Relaxed surfaces of GdTiO3 (Pnma)

Miller indices refer to the conventional cell with roughly a = 5.7 Å, b = 7.7 Å, c = 5.4 Å. A slab's termination, or an adsorbate's site, needn't be the most stable one. Unless it was free, the lattice is the bulk crystal's, which may come from another functional.

A (100) slab with OH added as an adsorbate (8 Gd, 1 H, 25 O and 8 Ti atoms, net moment 49 μB), relaxed in r2SCAN+U with the first 12 atoms held:
42
Lattice="5.3903 0 0 0 7.6578 0 0 0 26.2072" pbc="T T F"
O 0.904 4.003 6.653
O 0.904 7.484 6.654
O 3.289 5.744 7.18
Gd 0.049 1.916 7.275
Ti 2.546 3.97 7.54
Ti 2.546 7.519 7.542
O 2.178 1.916 7.757
Gd 0.013 5.744 7.874
O 4.325 0.403 8.643
O 4.326 3.423 8.642
O 1.724 4.23 9.349
O 1.72 7.262 9.351
Gd 2.877 1.916 9.965
O 4.786 5.743 10.163
Ti 0.019 3.838 10.401
Ti 0.022 7.648 10.4
O 0.632 1.916 10.562
Gd 2.607 5.747 10.873
O 3.785 0.42 11.539
O 3.779 3.42 11.532
O 1.086 4.239 12.171
O 1.073 7.241 12.169
Gd 5.299 1.897 12.842
O 3.326 5.761 13.129
Ti 2.716 0.005 13.306
Ti 2.711 3.823 13.296
O 2.1 1.904 13.515
Gd 0.174 5.733 13.721
O 4.391 3.441 14.334
O 4.414 0.441 14.428
O 1.61 7.223 15.014
O 1.604 4.224 15.065
Gd 2.694 1.924 15.793
O 4.849 5.773 15.918
Ti 5.214 3.675 16.139
Ti 5.272 0.013 16.231
O 0.55 1.872 16.434
Gd 2.652 5.761 16.489
O 3.67 0.242 17.008
O 3.578 3.652 17.026
O 1.032 6.923 17.724
H 1.349 7.581 18.35

A (100) slab with OH added as an adsorbate (8 Gd, 1 H, 25 O and 8 Ti atoms, net moment 49 μB), relaxed in r2SCAN+U with the first 12 atoms held:
42
Lattice="5.3903 0 0 0 7.6578 0 0 0 26.2072" pbc="T T F"
O 0.904 4.003 6.653
O 0.904 7.484 6.654
O 3.289 5.744 7.18
Gd 0.049 1.916 7.275
Ti 2.546 3.97 7.54
Ti 2.546 7.519 7.542
O 2.178 1.916 7.757
Gd 0.013 5.744 7.874
O 4.325 0.403 8.643
O 4.326 3.423 8.642
O 1.724 4.23 9.349
O 1.72 7.262 9.351
Gd 2.879 1.921 9.964
O 4.783 5.741 10.159
Ti 0.019 3.844 10.406
Ti 0.025 7.648 10.387
O 0.636 1.922 10.555
Gd 2.611 5.74 10.88
O 3.8 0.403 11.522
O 3.77 3.409 11.535
O 1.052 4.271 12.178
O 1.112 7.267 12.17
Gd 5.324 1.875 12.822
O 3.331 5.699 13.147
Ti 2.759 0.016 13.309
Ti 2.686 3.82 13.301
O 2.11 1.94 13.511
Gd 0.185 5.816 13.724
O 4.406 0.38 14.324
O 4.393 3.33 14.391
O 1.64 7.271 15.029
O 1.588 4.274 15.064
Gd 2.711 1.855 15.818
Ti 5.211 3.702 16.016
O 4.944 5.655 15.964
Ti 5.371 7.656 16.297
O 0.578 2.021 16.421
Gd 2.715 5.796 16.505
O 3.667 0.197 16.987
O 3.656 3.612 16.972
O 1.145 6.862 17.809
H 1.517 7.483 18.441

A (100) slab with O added as an adsorbate (8 Gd, 25 O and 8 Ti atoms, net moment 50 μB), relaxed in r2SCAN+U with the first 12 atoms held:
41
Lattice="5.3903 0 0 0 7.6578 0 0 0 26.2072" pbc="T T F"
O 0.904 4.003 6.653
O 0.904 7.484 6.654
O 3.289 5.744 7.18
Gd 0.049 1.916 7.275
Ti 2.546 3.97 7.54
Ti 2.546 7.519 7.542
O 2.178 1.916 7.757
Gd 0.013 5.744 7.874
O 4.325 0.403 8.643
O 4.326 3.423 8.642
O 1.724 4.23 9.349
O 1.72 7.262 9.351
Gd 2.88 1.923 9.971
O 4.803 5.715 10.171
Ti 0.03 3.835 10.407
Ti 0.019 7.651 10.399
O 0.626 1.934 10.557
Gd 2.613 5.745 10.856
O 3.807 0.389 11.506
O 3.767 3.4 11.568
O 1.138 4.221 12.155
O 1.117 7.266 12.159
Gd 5.366 1.897 12.858
O 3.296 5.676 13.08
Ti 2.754 3.8 13.327
Ti 2.727 7.642 13.309
O 2.169 1.943 13.494
Gd 0.157 5.73 13.695
O 4.407 0.348 14.276
O 4.338 3.388 14.267
O 1.695 4.247 14.897
O 1.637 7.205 15.001
O 4.867 5.693 15.804
Gd 2.8 1.907 15.864
Ti 5.277 0.108 16.091
O 0.597 1.922 16.256
Ti 0.062 3.859 16.387
Gd 2.718 5.665 16.536
O 3.643 0.139 16.992
O 3.75 3.588 16.99
O 1.1 4.528 17.599

A (100) slab with O added as an adsorbate (8 Gd, 25 O and 8 Ti atoms, net moment 50 μB), relaxed in r2SCAN+U with the first 12 atoms held:
41
Lattice="5.3903 0 0 0 7.6578 0 0 0 26.2072" pbc="T T F"
O 0.904 4.003 6.653
O 0.904 7.484 6.654
O 3.289 5.744 7.18
Gd 0.049 1.916 7.275
Ti 2.546 3.97 7.54
Ti 2.546 7.519 7.542
O 2.178 1.916 7.757
Gd 0.013 5.744 7.874
O 4.325 0.403 8.643
O 4.326 3.423 8.642
O 1.724 4.23 9.349
O 1.72 7.262 9.351
Gd 2.88 1.909 9.965
O 4.787 5.748 10.164
Ti 0.025 3.839 10.384
Ti 0.016 7.647 10.412
O 0.635 1.91 10.554
Gd 2.612 5.752 10.875
O 3.765 0.426 11.541
O 3.8 3.43 11.517
O 1.119 4.208 12.166
O 1.048 7.227 12.185
Gd 5.335 1.967 12.824
O 3.325 5.798 13.128
Ti 2.68 0.01 13.318
Ti 2.767 3.818 13.313
O 2.12 1.89 13.543
Gd 0.18 5.656 13.705
O 4.418 3.475 14.298
O 4.397 0.51 14.391
O 1.652 4.225 15.035
O 1.586 7.213 15.111
Gd 2.733 2.007 15.857
O 4.89 5.804 15.884
Ti 5.218 0.128 15.985
O 0.542 1.878 16.353
Ti 0.08 3.87 16.4
Gd 2.712 5.657 16.583
O 3.696 0.212 16.977
O 3.745 3.638 16.991
O 1.088 4.532 17.646

A (100) slab with O added as an adsorbate (8 Gd, 25 O and 8 Ti atoms, net moment 50 μB), relaxed in r2SCAN+U with the first 12 atoms held:
41
Lattice="5.3903 0 0 0 7.6578 0 0 0 26.2072" pbc="T T F"
O 0.904 4.003 6.653
O 0.904 7.484 6.654
O 3.289 5.744 7.18
Gd 0.049 1.916 7.275
Ti 2.546 3.97 7.54
Ti 2.546 7.519 7.542
O 2.178 1.916 7.757
Gd 0.013 5.744 7.874
O 4.325 0.403 8.643
O 4.326 3.423 8.642
O 1.724 4.23 9.349
O 1.72 7.262 9.351
Gd 2.875 1.907 9.972
O 4.804 5.769 10.175
Ti 0.021 0 10.41
Ti 0.021 3.839 10.39
O 0.624 1.903 10.555
Gd 2.616 5.742 10.858
O 3.793 3.444 11.494
O 3.766 0.437 11.569
O 1.104 4.222 12.156
O 1.139 7.252 12.17
Gd 5.342 1.971 12.853
O 3.293 5.811 13.073
Ti 2.687 0.014 13.345
Ti 2.742 3.837 13.295
O 2.158 1.881 13.496
Gd 0.127 5.714 13.698
O 4.366 0.418 14.272
O 4.381 3.475 14.262
O 1.678 7.228 14.897
O 1.636 4.274 14.988
O 4.881 5.802 15.838
Gd 2.779 2.056 15.863
Ti 5.22 0.182 16.093
O 0.575 1.947 16.289
Ti 0.09 3.932 16.385
Gd 2.71 5.71 16.553
O 3.587 0.228 16.972
O 3.75 3.687 16.983
O 1.1 4.578 17.631

A (100) slab with O2H added as an adsorbate (8 Gd, 1 H, 26 O and 8 Ti atoms, net moment 49 μB), relaxed in r2SCAN+U with the first 12 atoms held:
43
Lattice="5.3903 0 0 0 7.6578 0 0 0 26.2072" pbc="T T F"
O 0.904 4.003 6.653
O 0.904 7.484 6.654
O 3.289 5.744 7.18
Gd 0.049 1.916 7.275
Ti 2.546 3.97 7.54
Ti 2.546 7.519 7.542
O 2.178 1.916 7.757
Gd 0.013 5.744 7.874
O 4.325 0.403 8.643
O 4.326 3.423 8.642
O 1.724 4.23 9.349
O 1.72 7.262 9.351
Gd 2.882 1.919 9.964
O 4.785 5.742 10.158
Ti 0.024 3.838 10.402
Ti 0.024 7.648 10.399
O 0.64 1.918 10.562
Gd 2.611 5.743 10.874
O 3.794 0.421 11.54
O 3.786 3.419 11.534
O 1.091 4.236 12.169
O 1.084 7.246 12.165
Gd 5.309 1.9 12.839
O 3.334 5.759 13.122
Ti 2.721 0.007 13.307
Ti 2.72 3.819 13.302
O 2.1 1.907 13.529
Gd 0.185 5.73 13.711
O 4.395 3.44 14.333
O 4.416 0.432 14.411
O 1.613 7.228 15.018
O 1.617 4.228 15.073
Gd 2.693 1.933 15.815
O 4.863 5.772 15.895
Ti 5.218 3.69 16.129
Ti 5.27 0.036 16.187
O 0.546 1.874 16.39
Gd 2.673 5.761 16.501
O 3.672 0.23 16.983
O 3.596 3.664 17.036
O 0.927 6.802 17.723
O 1.311 0.061 18.784
H 0.493 0.069 19.299

A (100) slab with O2H added as an adsorbate (8 Gd, 1 H, 26 O and 8 Ti atoms, net moment 49 μB), relaxed in r2SCAN+U with the first 12 atoms held:
43
Lattice="5.3903 0 0 0 7.6578 0 0 0 26.2072" pbc="T T F"
O 0.904 4.003 6.653
O 0.904 7.484 6.654
O 3.289 5.744 7.18
Gd 0.049 1.916 7.275
Ti 2.546 3.97 7.54
Ti 2.546 7.519 7.542
O 2.178 1.916 7.757
Gd 0.013 5.744 7.874
O 4.325 0.403 8.643
O 4.326 3.423 8.642
O 1.724 4.23 9.349
O 1.72 7.262 9.351
Gd 2.881 1.917 9.966
O 4.785 5.74 10.156
Ti 0.024 3.839 10.4
Ti 0.024 7.646 10.399
O 0.638 1.919 10.557
Gd 2.612 5.744 10.871
O 3.794 0.419 11.537
O 3.787 3.42 11.535
O 1.093 4.234 12.174
O 1.081 7.244 12.166
Gd 5.309 1.899 12.831
O 3.337 5.766 13.115
Ti 2.721 3.825 13.299
Ti 2.719 7.657 13.314
O 2.106 1.899 13.504
Gd 0.188 5.735 13.719
O 4.385 3.423 14.336
O 4.428 0.454 14.425
O 1.62 7.22 15.033
O 1.612 4.211 15.092
Gd 2.708 1.955 15.773
O 4.826 5.784 15.861
Ti 5.235 3.699 16.129
Ti 5.275 0.04 16.182
O 0.583 1.839 16.439
Gd 2.687 5.746 16.58
O 3.661 0.275 16.982
O 3.616 3.649 17.031
O 0.828 6.576 17.694
H 2.229 0.039 18.469
O 1.853 6.83 18.71

A (100) slab with O2H added as an adsorbate (8 Gd, 1 H, 26 O and 8 Ti atoms, net moment 49 μB), relaxed in r2SCAN+U with the first 12 atoms held:
43
Lattice="5.3903 0 0 0 7.6578 0 0 0 26.2072" pbc="T T F"
O 0.904 4.003 6.653
O 0.904 7.484 6.654
O 3.289 5.744 7.18
Gd 0.049 1.916 7.275
Ti 2.546 3.97 7.54
Ti 2.546 7.519 7.542
O 2.178 1.916 7.757
Gd 0.013 5.744 7.874
O 4.325 0.403 8.643
O 4.326 3.423 8.642
O 1.724 4.23 9.349
O 1.72 7.262 9.351
Gd 2.882 1.919 9.964
O 4.785 5.742 10.158
Ti 0.024 3.838 10.401
Ti 0.025 7.647 10.399
O 0.641 1.918 10.563
Gd 2.611 5.741 10.872
O 3.793 0.423 11.539
O 3.788 3.419 11.535
O 1.098 4.233 12.171
O 1.083 7.246 12.165
Gd 5.312 1.901 12.836
O 3.338 5.766 13.119
Ti 2.723 0.007 13.304
Ti 2.722 3.823 13.306
O 2.104 1.902 13.534
Gd 0.187 5.728 13.713
O 4.401 3.444 14.328
O 4.42 0.438 14.416
O 1.621 7.221 15.025
O 1.624 4.231 15.076
Gd 2.697 1.937 15.823
O 4.851 5.771 15.89
Ti 5.221 3.694 16.13
Ti 5.277 0.043 16.174
O 0.549 1.872 16.393
Gd 2.679 5.779 16.522
O 3.69 0.233 17
O 3.601 3.662 17.037
O 0.941 6.841 17.718
O 1.198 0.122 18.791
H 0.29 0.292 19.09

A (100) slab with O2H added as an adsorbate (8 Gd, 1 H, 26 O and 8 Ti atoms, net moment 49 μB), relaxed in r2SCAN+U with the first 12 atoms held:
43
Lattice="5.3903 0 0 0 7.6578 0 0 0 26.2072" pbc="T T F"
O 0.904 4.003 6.653
O 0.904 7.484 6.654
O 3.289 5.744 7.18
Gd 0.049 1.916 7.275
Ti 2.546 3.97 7.54
Ti 2.546 7.519 7.542
O 2.178 1.916 7.757
Gd 0.013 5.744 7.874
O 4.325 0.403 8.643
O 4.326 3.423 8.642
O 1.724 4.23 9.349
O 1.72 7.262 9.351
Gd 2.877 1.915 9.966
O 4.787 5.742 10.163
Ti 0.02 3.838 10.4
Ti 0.022 7.646 10.4
O 0.631 1.917 10.556
Gd 2.608 5.747 10.872
O 3.787 0.418 11.538
O 3.779 3.421 11.532
O 1.086 4.233 12.176
O 1.075 7.242 12.169
Gd 5.307 1.901 12.833
O 3.328 5.762 13.121
Ti 2.718 3.824 13.297
Ti 2.717 7.656 13.313
O 2.108 1.9 13.5
Gd 0.181 5.735 13.72
O 4.388 3.425 14.334
O 4.427 0.448 14.422
O 1.614 7.222 15.032
O 1.61 4.209 15.092
Gd 2.709 1.947 15.773
O 4.83 5.783 15.873
Ti 5.237 3.698 16.129
Ti 5.282 0.039 16.19
O 0.575 1.84 16.433
Gd 2.686 5.737 16.567
O 3.658 0.275 16.983
O 3.609 3.647 17.02
O 0.857 6.612 17.696
H 2.346 0.014 18.401
O 1.89 6.86 18.702

A (100) slab with O2H added as an adsorbate (8 Gd, 1 H, 26 O and 8 Ti atoms, net moment 49 μB), relaxed in r2SCAN+U with the first 12 atoms held:
43
Lattice="5.3903 0 0 0 7.6578 0 0 0 26.2072" pbc="T T F"
O 0.904 4.003 6.653
O 0.904 7.484 6.654
O 3.289 5.744 7.18
Gd 0.049 1.916 7.275
Ti 2.546 3.97 7.54
Ti 2.546 7.519 7.542
O 2.178 1.916 7.757
Gd 0.013 5.744 7.874
O 4.325 0.403 8.643
O 4.326 3.423 8.642
O 1.724 4.23 9.349
O 1.72 7.262 9.351
Gd 2.878 1.921 9.964
O 4.785 5.74 10.164
Ti 0.017 3.843 10.406
Ti 0.023 7.648 10.387
O 0.633 1.921 10.553
Gd 2.61 5.74 10.88
O 3.797 0.402 11.522
O 3.766 3.406 11.537
O 1.051 4.264 12.178
O 1.111 7.27 12.171
Gd 5.327 1.874 12.819
O 3.325 5.696 13.143
Ti 2.759 0.015 13.315
Ti 2.683 3.814 13.31
O 2.109 1.936 13.536
Gd 0.183 5.811 13.712
O 4.418 0.371 14.311
O 4.394 3.332 14.381
O 1.645 7.26 15.037
O 1.587 4.277 15.077
Gd 2.699 1.842 15.864
O 4.93 5.651 15.943
Ti 5.207 3.701 15.999
Ti 5.37 7.656 16.265
O 0.55 2.008 16.387
Gd 2.719 5.795 16.534
O 3.664 0.163 16.972
O 3.657 3.618 16.973
O 1.03 6.849 17.787
O 1.515 0.087 18.856
H 0.701 0.159 19.373

A (100) slab (8 Gd, 24 O and 8 Ti atoms, net moment 48 μB), relaxed in r2SCAN+U with the first 12 atoms held:
40
Lattice="5.3903 0 0 0 7.6578 0 0 0 26.2072" pbc="T T F"
O 0.904 4.003 6.653
O 0.904 7.484 6.654
O 3.289 5.744 7.18
Gd 0.049 1.916 7.275
Ti 2.546 3.97 7.54
Ti 2.546 7.519 7.542
O 2.178 1.916 7.757
Gd 0.013 5.744 7.874
O 4.325 0.403 8.643
O 4.326 3.423 8.642
O 1.724 4.23 9.349
O 1.72 7.262 9.351
Gd 2.877 1.916 9.961
O 4.785 5.742 10.163
Ti 0.021 3.842 10.4
Ti 0.021 7.645 10.401
O 0.631 1.917 10.558
Gd 2.608 5.744 10.881
O 3.778 0.414 11.529
O 3.778 3.416 11.532
O 1.084 4.242 12.174
O 1.082 7.243 12.172
Gd 5.301 1.914 12.824
O 3.327 5.746 13.145
Ti 2.715 0.013 13.304
Ti 2.716 3.816 13.304
O 2.089 1.912 13.54
Gd 0.182 5.744 13.744
O 4.418 0.402 14.355
O 4.414 3.433 14.354
O 1.63 4.231 15.063
O 1.631 7.252 15.061
Gd 2.709 1.915 15.83
O 4.873 5.744 15.946
Ti 5.242 0.142 16.163
Ti 5.241 3.689 16.164
Gd 2.744 5.746 16.431
O 0.595 1.914 16.522
O 3.599 0.174 17.051
O 3.6 3.655 17.052

A (100) slab with H added as an adsorbate (8 Gd, 1 H, 24 O and 8 Ti atoms, net moment 49 μB), relaxed in r2SCAN+U with the first 12 atoms held:
41
Lattice="5.3903 0 0 0 7.6578 0 0 0 26.2072" pbc="T T F"
O 0.904 4.003 6.653
O 0.904 7.484 6.654
O 3.289 5.744 7.18
Gd 0.049 1.916 7.275
Ti 2.546 3.97 7.54
Ti 2.546 7.519 7.542
O 2.178 1.916 7.757
Gd 0.013 5.744 7.874
O 4.325 0.403 8.643
O 4.326 3.423 8.642
O 1.724 4.23 9.349
O 1.72 7.262 9.351
Gd 2.881 1.916 9.964
O 4.786 5.742 10.16
Ti 0.026 3.841 10.401
Ti 0.022 7.651 10.4
O 0.639 1.919 10.564
Gd 2.611 5.742 10.873
O 3.784 0.414 11.532
O 3.791 3.412 11.54
O 1.088 4.247 12.169
O 1.088 7.254 12.166
Gd 5.306 1.923 12.842
O 3.335 5.74 13.125
Ti 2.715 0.011 13.302
Ti 2.726 3.822 13.302
O 2.097 1.92 13.538
Gd 0.18 5.76 13.713
O 4.392 0.396 14.342
O 4.418 3.406 14.401
O 1.624 4.265 15.017
O 1.611 7.256 15.073
Gd 2.708 1.916 15.816
O 4.854 5.714 15.909
Ti 5.226 0.147 16.136
Ti 5.295 3.804 16.204
O 0.552 1.961 16.395
Gd 2.678 5.717 16.482
O 3.588 0.163 17.019
O 3.707 3.613 17.015
H 1.038 4.496 17.517

A (100) slab with H added as an adsorbate (8 Gd, 1 H, 24 O and 8 Ti atoms, net moment 49 μB), relaxed in r2SCAN+U with the first 12 atoms held:
41
Lattice="5.3903 0 0 0 7.6578 0 0 0 26.2072" pbc="T T F"
O 0.904 4.003 6.653
O 0.904 7.484 6.654
O 3.289 5.744 7.18
Gd 0.049 1.916 7.275
Ti 2.546 3.97 7.54
Ti 2.546 7.519 7.542
O 2.178 1.916 7.757
Gd 0.013 5.744 7.874
O 4.325 0.403 8.643
O 4.326 3.423 8.642
O 1.724 4.23 9.349
O 1.72 7.262 9.351
Gd 2.875 1.917 9.962
O 4.787 5.744 10.161
Ti 0.02 3.84 10.402
Ti 0.02 7.65 10.399
O 0.63 1.918 10.561
Gd 2.608 5.74 10.873
O 3.775 0.417 11.528
O 3.782 3.418 11.534
O 1.076 4.247 12.187
O 1.074 7.237 12.171
Gd 5.29 1.93 12.843
O 3.339 5.752 13.12
Ti 2.712 0.009 13.28
Ti 2.723 3.827 13.305
O 2.083 1.909 13.507
Gd 0.165 5.762 13.732
O 4.399 0.391 14.354
O 4.363 3.379 14.405
O 1.681 4.274 15.047
O 1.614 7.28 15.064
Gd 2.724 1.891 15.751
O 4.847 5.713 15.951
Ti 5.242 0.163 16.171
Ti 0.012 3.822 16.215
O 0.591 1.942 16.46
Gd 2.666 5.825 16.465
O 3.587 0.215 17.041
O 3.57 3.581 17.212
H 3.586 3.396 18.156
